Relaxed structures from a DFT study of the reaction Ge (second layer) + Si (top layer) → Ge (top layer) + Si (second layer) (direct exchange between the top two layers; the two bonded atoms swap places directly, with no adatom or vacancy to help) on Cl-covered Si(001)-2×1, strained by +1.5% in its plane

They can include metastable forms and reference structures, such as a clean host or a free molecule. Learned potentials proposed many of the starting structures, and made any amorphous part.

A slab (Cl16GeH32Si111), relaxed in r2SCAN+rVV10 with the first 64 atoms held:
160
Lattice="15.6054 0 0 0 15.6054 0 0 0 22.5" pbc="T T F"
H 1.951 0.807 6
H 5.852 0.807 6
H 9.753 0.807 6
H 13.655 0.807 6
H 1.951 3.094 6
H 5.852 3.094 6
H 9.753 3.094 6
H 13.655 3.094 6
H 1.951 4.708 6
H 5.852 4.708 6
H 9.753 4.708 6
H 13.655 4.708 6
H 1.951 6.996 6
H 5.852 6.996 6
H 9.753 6.996 6
H 13.655 6.996 6
H 1.951 8.61 6
H 5.852 8.61 6
H 9.753 8.61 6
H 13.655 8.61 6
H 1.951 10.897 6
H 5.852 10.897 6
H 9.753 10.897 6
H 13.655 10.897 6
H 1.951 12.511 6
H 5.852 12.511 6
H 9.753 12.511 6
H 13.655 12.511 6
H 1.951 14.798 6
H 5.852 14.798 6
H 9.753 14.798 6
H 13.655 14.798 6
Si 1.951 1.951 6.955
Si 5.852 1.951 6.955
Si 9.753 1.951 6.955
Si 13.655 1.951 6.955
Si 1.951 5.852 6.955
Si 5.852 5.852 6.955
Si 9.753 5.852 6.955
Si 13.655 5.852 6.955
Si 1.951 9.753 6.955
Si 5.852 9.753 6.955
Si 9.753 9.753 6.955
Si 13.655 9.753 6.955
Si 1.951 13.655 6.955
Si 5.852 13.655 6.955
Si 9.753 13.655 6.955
Si 13.655 13.655 6.955
Si 0 1.951 8.3
Si 3.901 1.951 8.3
Si 7.803 1.951 8.3
Si 11.704 1.951 8.3
Si 0 5.852 8.3
Si 3.901 5.852 8.3
Si 7.803 5.852 8.3
Si 11.704 5.852 8.3
Si 0 9.753 8.3
Si 3.901 9.753 8.3
Si 7.803 9.753 8.3
Si 11.704 9.753 8.3
Si 0 13.655 8.3
Si 3.901 13.655 8.3
Si 7.803 13.655 8.3
Si 11.704 13.655 8.3
Si 3.934 0 9.643
Si 7.772 0 9.643
Si 11.736 0 9.642
Si 15.575 0 9.642
Si 3.93 3.9 9.641
Si 7.772 3.902 9.644
Si 11.735 3.9 9.642
Si 15.573 3.901 9.642
Si 3.931 7.804 9.641
Si 7.772 7.802 9.644
Si 11.735 7.804 9.642
Si 15.573 7.803 9.642
Si 3.934 11.704 9.643
Si 7.772 11.704 9.643
Si 11.736 11.704 9.642
Si 15.575 11.704 9.642
Si 1.952 0 10.901
Si 9.754 0.001 10.902
Si 1.949 3.901 10.901
Si 9.755 3.901 10.903
Si 1.949 7.803 10.901
Si 9.755 7.803 10.903
Si 1.952 11.704 10.901
Si 9.755 11.702 10.903
Si 5.853 0.001 11.069
Si 13.656 -0.001 11.066
Si 5.849 3.899 11.066
Si 13.654 3.902 11.068
Si 5.849 7.805 11.066
Si 13.654 7.802 11.068
Si 5.853 11.703 11.069
Si 13.656 11.705 11.066
Si 1.951 1.951 12.205
Si 9.755 1.951 12.209
Si 1.942 5.852 12.203
Si 9.767 5.852 12.202
Si 1.951 9.753 12.205
Si 9.756 9.752 12.21
Si 1.952 13.655 12.205
Si 9.756 13.655 12.204
Si 5.824 5.852 12.441
Si 13.656 1.949 12.452
Si 5.853 1.952 12.458
Si 13.653 5.852 12.456
Si 5.853 9.753 12.457
Si 13.656 9.755 12.452
Si 5.852 13.655 12.454
Si 13.656 13.655 12.453
Si 0.104 1.95 13.682
Si 7.908 1.943 13.688
Si 11.605 1.948 13.682
Si 3.797 1.951 13.683
Si 0.1 5.852 13.683
Si 3.785 5.852 13.679
Ge 7.89 5.852 13.714
Si 11.602 5.853 13.687
Si 0.104 9.754 13.68
Si 3.797 9.754 13.683
Si 7.908 9.762 13.687
Si 11.606 9.756 13.684
Si 0.104 13.655 13.681
Si 3.798 13.654 13.683
Si 7.908 13.655 13.679
Si 11.603 13.655 13.681
Si 0.735 0 14.875
Si 3.166 0 14.876
Si 0.733 3.9 14.876
Si 3.163 3.902 14.875
Si 8.555 3.868 14.906
Si 10.982 3.896 14.881
Si 0.733 7.803 14.873
Si 3.164 7.803 14.873
Si 8.553 7.837 14.906
Si 10.98 7.808 14.883
Si 0.735 11.705 14.874
Si 3.165 11.704 14.876
Si 8.541 11.711 14.875
Si 10.971 11.706 14.876
Si 8.541 15.598 14.875
Si 10.971 15.604 14.875
Cl 0.043 -0.001 16.815
Cl 3.857 0.001 16.816
Cl 11.662 -0.001 16.816
Cl 0.044 3.898 16.817
Cl 3.86 3.906 16.814
Cl 11.692 3.9 16.815
Cl 0.041 7.804 16.812
Cl 3.859 7.8 16.812
Cl 11.685 7.804 16.819
Cl 0.042 11.705 16.814
Cl 3.854 11.703 16.818
Cl 7.847 11.713 16.815
Cl 11.66 11.708 16.817
Cl 7.848 15.595 16.815
Cl 7.881 3.86 16.851
Cl 7.88 7.843 16.851

A slab (Cl16GeH32Si111), relaxed in r2SCAN+rVV10 with the first 64 atoms held:
160
Lattice="15.6054 0 0 0 15.6054 0 0 0 22.5" pbc="T T F"
H 1.951 0.807 6
H 5.852 0.807 6
H 9.753 0.807 6
H 13.655 0.807 6
H 1.951 3.094 6
H 5.852 3.094 6
H 9.753 3.094 6
H 13.655 3.094 6
H 1.951 4.708 6
H 5.852 4.708 6
H 9.753 4.708 6
H 13.655 4.708 6
H 1.951 6.996 6
H 5.852 6.996 6
H 9.753 6.996 6
H 13.655 6.996 6
H 1.951 8.61 6
H 5.852 8.61 6
H 9.753 8.61 6
H 13.655 8.61 6
H 1.951 10.897 6
H 5.852 10.897 6
H 9.753 10.897 6
H 13.655 10.897 6
H 1.951 12.511 6
H 5.852 12.511 6
H 9.753 12.511 6
H 13.655 12.511 6
H 1.951 14.798 6
H 5.852 14.798 6
H 9.753 14.798 6
H 13.655 14.798 6
Si 1.951 1.951 6.955
Si 5.852 1.951 6.955
Si 9.753 1.951 6.955
Si 13.655 1.951 6.955
Si 1.951 5.852 6.955
Si 5.852 5.852 6.955
Si 9.753 5.852 6.955
Si 13.655 5.852 6.955
Si 1.951 9.753 6.955
Si 5.852 9.753 6.955
Si 9.753 9.753 6.955
Si 13.655 9.753 6.955
Si 1.951 13.655 6.955
Si 5.852 13.655 6.955
Si 9.753 13.655 6.955
Si 13.655 13.655 6.955
Si 0 1.951 8.3
Si 3.901 1.951 8.3
Si 7.803 1.951 8.3
Si 11.704 1.951 8.3
Si 0 5.852 8.3
Si 3.901 5.852 8.3
Si 7.803 5.852 8.3
Si 11.704 5.852 8.3
Si 0 9.753 8.3
Si 3.901 9.753 8.3
Si 7.803 9.753 8.3
Si 11.704 9.753 8.3
Si 0 13.655 8.3
Si 3.901 13.655 8.3
Si 7.803 13.655 8.3
Si 11.704 13.655 8.3
Si 3.932 0 9.642
Si 7.771 0 9.642
Si 11.736 0 9.642
Si 15.574 0 9.642
Si 3.932 3.901 9.641
Si 7.772 3.902 9.643
Si 11.737 3.901 9.641
Si 15.575 3.901 9.641
Si 3.933 7.803 9.644
Si 7.771 7.803 9.643
Si 11.733 7.803 9.645
Si 15.573 7.803 9.643
Si 3.932 11.705 9.641
Si 7.772 11.704 9.643
Si 11.737 11.704 9.641
Si 15.575 11.705 9.641
Si 1.951 0 10.901
Si 9.754 0 10.9
Si 1.951 3.901 10.901
Si 9.756 3.901 10.901
Si 1.95 7.803 10.902
Si 9.75 7.803 10.908
Si 1.951 11.704 10.901
Si 9.756 11.705 10.901
Si 5.851 0 11.067
Si 13.655 0 11.068
Si 5.85 3.899 11.065
Si 13.656 3.9 11.066
Si 5.853 7.803 11.07
Si 13.654 7.803 11.069
Si 5.851 11.707 11.066
Si 13.656 11.706 11.066
Si 9.754 1.95 12.205
Si 1.951 1.95 12.205
Si 9.752 5.849 12.21
Si 1.95 5.852 12.205
Si 1.95 9.754 12.205
Si 9.752 9.757 12.21
Si 1.951 13.655 12.205
Si 9.754 13.656 12.205
Si 5.851 1.95 12.454
Si 13.656 1.95 12.454
Si 5.846 5.847 12.452
Si 13.656 5.849 12.453
Si 5.846 9.758 12.452
Si 13.656 9.756 12.453
Si 5.851 13.656 12.454
Si 13.655 13.655 12.454
Si 7.907 1.944 13.68
Si 11.601 1.95 13.681
Si 0.104 1.95 13.682
Si 3.797 1.951 13.683
Si 7.897 5.815 13.676
Si 11.605 5.846 13.684
Si 0.103 5.851 13.682
Si 3.795 5.851 13.683
Si 0.104 9.754 13.682
Si 3.795 9.754 13.683
Si 7.897 9.791 13.677
Si 11.605 9.76 13.684
Si 0.104 13.655 13.682
Si 3.797 13.655 13.683
Si 7.907 13.662 13.68
Si 11.601 13.656 13.681
Si 0.735 0 14.875
Si 3.166 0 14.875
Si 8.54 0 14.874
Si 10.97 0 14.875
Si 0.735 3.901 14.876
Si 3.165 3.901 14.877
Si 8.538 3.884 14.882
Si 10.969 3.897 14.879
Si 0.736 7.803 14.874
Si 3.166 7.803 14.876
Ge 8.552 7.803 14.879
Si 11.023 7.803 14.886
Si 0.735 11.704 14.876
Si 3.165 11.705 14.877
Si 8.538 11.722 14.882
Si 10.969 11.709 14.879
Cl 0.043 -0.001 16.815
Cl 3.857 0.001 16.816
Cl 7.846 0 16.814
Cl 11.662 0 16.815
Cl 0.042 3.9 16.816
Cl 3.856 3.901 16.817
Cl 7.845 3.888 16.819
Cl 11.661 3.898 16.819
Cl 0.048 7.802 16.816
Cl 3.856 7.804 16.815
Cl 11.726 7.803 16.818
Cl 0.043 11.704 16.816
Cl 3.856 11.705 16.817
Cl 7.845 11.716 16.819
Cl 11.661 11.708 16.819
Cl 7.826 7.802 16.92

A slab (Cl16GeH32Si111), relaxed in r2SCAN+rVV10 with the first 64 atoms held:
160
Lattice="15.6054 0 0 0 15.6054 0 0 0 22.5" pbc="T T F"
H 1.951 0.807 6
H 5.852 0.807 6
H 9.753 0.807 6
H 13.655 0.807 6
H 1.951 3.094 6
H 5.852 3.094 6
H 9.753 3.094 6
H 13.655 3.094 6
H 1.951 4.708 6
H 5.852 4.708 6
H 9.753 4.708 6
H 13.655 4.708 6
H 1.951 6.996 6
H 5.852 6.996 6
H 9.753 6.996 6
H 13.655 6.996 6
H 1.951 8.61 6
H 5.852 8.61 6
H 9.753 8.61 6
H 13.655 8.61 6
H 1.951 10.897 6
H 5.852 10.897 6
H 9.753 10.897 6
H 13.655 10.897 6
H 1.951 12.511 6
H 5.852 12.511 6
H 9.753 12.511 6
H 13.655 12.511 6
H 1.951 14.798 6
H 5.852 14.798 6
H 9.753 14.798 6
H 13.655 14.798 6
Si 1.951 1.951 6.955
Si 5.852 1.951 6.955
Si 9.753 1.951 6.955
Si 13.655 1.951 6.955
Si 1.951 5.852 6.955
Si 5.852 5.852 6.955
Si 9.753 5.852 6.955
Si 13.655 5.852 6.955
Si 1.951 9.753 6.955
Si 5.852 9.753 6.955
Si 9.753 9.753 6.955
Si 13.655 9.753 6.955
Si 1.951 13.655 6.955
Si 5.852 13.655 6.955
Si 9.753 13.655 6.955
Si 13.655 13.655 6.955
Si 0 1.951 8.3
Si 3.901 1.951 8.3
Si 7.803 1.951 8.3
Si 11.704 1.951 8.3
Si 0 5.852 8.3
Si 3.901 5.852 8.3
Si 7.803 5.852 8.3
Si 11.704 5.852 8.3
Si 0 9.753 8.3
Si 3.901 9.753 8.3
Si 7.803 9.753 8.3
Si 11.704 9.753 8.3
Si 0 13.655 8.3
Si 3.901 13.655 8.3
Si 7.803 13.655 8.3
Si 11.704 13.655 8.3
Si 3.932 -0.001 9.641
Si 7.772 0 9.643
Si 11.736 0 9.641
Si 15.575 0 9.641
Si 3.933 3.901 9.643
Si 7.771 3.901 9.643
Si 11.733 3.901 9.645
Si 15.573 3.901 9.643
Si 3.932 7.803 9.641
Si 7.772 7.803 9.643
Si 11.737 7.803 9.641
Si 15.575 7.803 9.641
Si 3.932 11.704 9.642
Si 7.771 11.704 9.642
Si 11.736 11.704 9.642
Si 15.574 11.704 9.642
Si 1.951 0 10.901
Si 9.756 -0.001 10.901
Si 1.95 3.901 10.901
Si 9.75 3.901 10.908
Si 1.95 7.803 10.901
Si 9.756 7.803 10.901
Si 1.95 11.704 10.901
Si 9.754 11.704 10.9
Si 13.656 -0.002 11.066
Si 5.853 3.901 11.07
Si 13.653 3.901 11.069
Si 5.85 7.806 11.066
Si 13.656 7.804 11.066
Si 5.852 11.704 11.067
Si 13.655 11.704 11.068
Si 5.85 15.603 11.065
Si 9.752 1.947 12.21
Si 1.95 1.95 12.205
Si 1.95 5.852 12.205
Si 9.752 5.855 12.21
Si 1.951 9.754 12.205
Si 9.754 9.754 12.205
Si 1.951 13.655 12.205
Si 9.754 13.654 12.204
Si 5.846 1.946 12.452
Si 13.656 1.948 12.452
Si 5.846 5.857 12.452
Si 13.656 5.855 12.452
Si 5.851 9.754 12.454
Si 13.655 9.754 12.454
Si 5.851 13.654 12.454
Si 13.655 13.654 12.454
Si 7.897 1.914 13.677
Si 11.605 1.945 13.684
Si 0.103 1.95 13.682
Si 3.794 1.95 13.683
Si 0.103 5.852 13.682
Si 3.795 5.853 13.683
Si 7.897 5.89 13.677
Si 11.604 5.859 13.684
Si 0.104 9.753 13.682
Si 3.797 9.754 13.682
Si 7.907 9.76 13.68
Si 11.601 9.754 13.681
Si 7.907 13.648 13.68
Si 0.104 13.654 13.682
Si 3.797 13.655 13.683
Si 11.601 13.654 13.681
Si 0.735 -0.001 14.875
Si 3.165 -0.001 14.876
Si 0.735 3.901 14.874
Si 3.166 3.901 14.876
Ge 8.552 3.901 14.879
Si 11.023 3.901 14.886
Si 0.735 7.803 14.875
Si 3.165 7.804 14.876
Si 8.538 7.821 14.882
Si 10.969 7.807 14.879
Si 0.735 11.704 14.875
Si 3.166 11.704 14.876
Si 8.539 11.704 14.874
Si 10.969 11.704 14.875
Si 8.538 15.588 14.881
Si 10.969 15.601 14.879
Cl 0.041 -0.001 16.815
Cl 3.857 0.001 16.816
Cl 0.047 3.901 16.816
Cl 3.854 3.902 16.816
Cl 11.724 3.902 16.818
Cl 0.042 7.803 16.815
Cl 3.858 7.804 16.815
Cl 7.848 7.814 16.821
Cl 11.663 7.807 16.819
Cl 0.043 11.703 16.816
Cl 3.856 11.704 16.816
Cl 7.846 11.704 16.814
Cl 11.662 11.704 16.815
Cl 7.846 15.592 16.819
Cl 11.662 15.601 16.818
Cl 7.828 3.901 16.921

A slab (Cl16GeH32Si111), relaxed in r2SCAN+rVV10 with the first 64 atoms held:
160
Lattice="15.6054 0 0 0 15.6054 0 0 0 25" pbc="T T F"
H 1.951 0.807 6
H 5.852 0.807 6
H 9.753 0.807 6
H 13.655 0.807 6
H 1.951 3.094 6
H 5.852 3.094 6
H 9.753 3.094 6
H 13.655 3.094 6
H 1.951 4.708 6
H 5.852 4.708 6
H 9.753 4.708 6
H 13.655 4.708 6
H 1.951 6.996 6
H 5.852 6.996 6
H 9.753 6.996 6
H 13.655 6.996 6
H 1.951 8.61 6
H 5.852 8.61 6
H 9.753 8.61 6
H 13.655 8.61 6
H 1.951 10.897 6
H 5.852 10.897 6
H 9.753 10.897 6
H 13.655 10.897 6
H 1.951 12.511 6
H 5.852 12.511 6
H 9.753 12.511 6
H 13.655 12.511 6
H 1.951 14.798 6
H 5.852 14.798 6
H 9.753 14.798 6
H 13.655 14.798 6
Si 1.951 1.951 6.955
Si 5.852 1.951 6.955
Si 9.753 1.951 6.955
Si 13.655 1.951 6.955
Si 1.951 5.852 6.955
Si 5.852 5.852 6.955
Si 9.753 5.852 6.955
Si 13.655 5.852 6.955
Si 1.951 9.753 6.955
Si 5.852 9.753 6.955
Si 9.753 9.753 6.955
Si 13.655 9.753 6.955
Si 1.951 13.655 6.955
Si 5.852 13.655 6.955
Si 9.753 13.655 6.955
Si 13.655 13.655 6.955
Si 0 1.951 8.3
Si 3.901 1.951 8.3
Si 7.803 1.951 8.3
Si 11.704 1.951 8.3
Si 0 5.852 8.3
Si 3.901 5.852 8.3
Si 7.803 5.852 8.3
Si 11.704 5.852 8.3
Si 0 9.753 8.3
Si 3.901 9.753 8.3
Si 7.803 9.753 8.3
Si 11.704 9.753 8.3
Si 0 13.655 8.3
Si 3.901 13.655 8.3
Si 7.803 13.655 8.3
Si 11.704 13.655 8.3
Si 3.934 0 9.643
Si 7.772 0 9.643
Si 11.736 0 9.642
Si 15.575 0 9.642
Si 3.931 3.9 9.641
Si 7.771 3.902 9.644
Si 11.735 3.9 9.642
Si 15.572 3.901 9.642
Si 3.931 7.804 9.641
Si 7.772 7.802 9.644
Si 11.735 7.804 9.642
Si 15.573 7.803 9.642
Si 3.934 11.704 9.643
Si 7.772 11.704 9.643
Si 11.736 11.704 9.642
Si 15.575 11.704 9.642
Si 1.951 0 10.901
Si 9.754 0.002 10.902
Si 1.949 3.901 10.9
Si 9.755 3.901 10.903
Si 1.949 7.803 10.9
Si 9.755 7.803 10.903
Si 1.951 11.704 10.901
Si 9.754 11.702 10.902
Si 5.853 0.001 11.07
Si 13.656 0 11.066
Si 5.849 3.899 11.066
Si 13.654 3.902 11.069
Si 5.849 7.805 11.066
Si 13.654 7.802 11.069
Si 5.853 11.703 11.069
Si 13.656 11.705 11.066
Si 1.951 1.951 12.204
Si 9.755 1.952 12.209
Si 1.942 5.852 12.203
Si 9.767 5.852 12.202
Si 1.951 9.753 12.205
Si 9.755 9.752 12.209
Si 1.952 13.655 12.205
Si 9.755 13.655 12.204
Si 5.825 5.852 12.442
Si 13.657 1.949 12.453
Si 5.853 1.952 12.458
Si 13.653 5.852 12.457
Si 5.853 9.753 12.458
Si 13.656 9.755 12.452
Si 5.852 13.655 12.455
Si 13.656 13.655 12.453
Si 0.104 1.95 13.681
Si 7.908 1.943 13.688
Si 11.605 1.948 13.682
Si 3.797 1.951 13.682
Si 0.1 5.851 13.683
Si 3.785 5.852 13.679
Ge 7.89 5.852 13.714
Si 11.601 5.853 13.686
Si 0.104 9.754 13.681
Si 3.797 9.754 13.682
Si 7.908 9.761 13.688
Si 11.605 9.756 13.683
Si 0.104 13.655 13.681
Si 3.798 13.654 13.683
Si 7.908 13.655 13.679
Si 11.602 13.655 13.68
Si 0.736 -0.001 14.875
Si 3.166 0 14.875
Si 0.733 3.9 14.876
Si 3.163 3.901 14.875
Si 8.554 3.868 14.906
Si 10.982 3.896 14.881
Si 0.734 7.803 14.874
Si 3.163 7.803 14.873
Si 8.553 7.836 14.906
Si 10.981 7.808 14.882
Si 0.735 11.705 14.874
Si 3.166 11.704 14.876
Si 8.541 11.711 14.875
Si 10.971 11.706 14.876
Si 8.541 15.599 14.875
Si 10.971 15.604 14.875
Cl 0.043 -0.001 16.815
Cl 3.858 0.001 16.816
Cl 11.664 -0.001 16.816
Cl 0.044 3.899 16.817
Cl 3.86 3.906 16.813
Cl 11.692 3.901 16.815
Cl 0.042 7.804 16.813
Cl 3.86 7.8 16.812
Cl 11.687 7.803 16.818
Cl 0.043 11.705 16.815
Cl 3.855 11.703 16.817
Cl 7.849 11.713 16.815
Cl 11.662 11.707 16.817
Cl 7.849 15.595 16.816
Cl 7.882 3.861 16.851
Cl 7.881 7.843 16.852
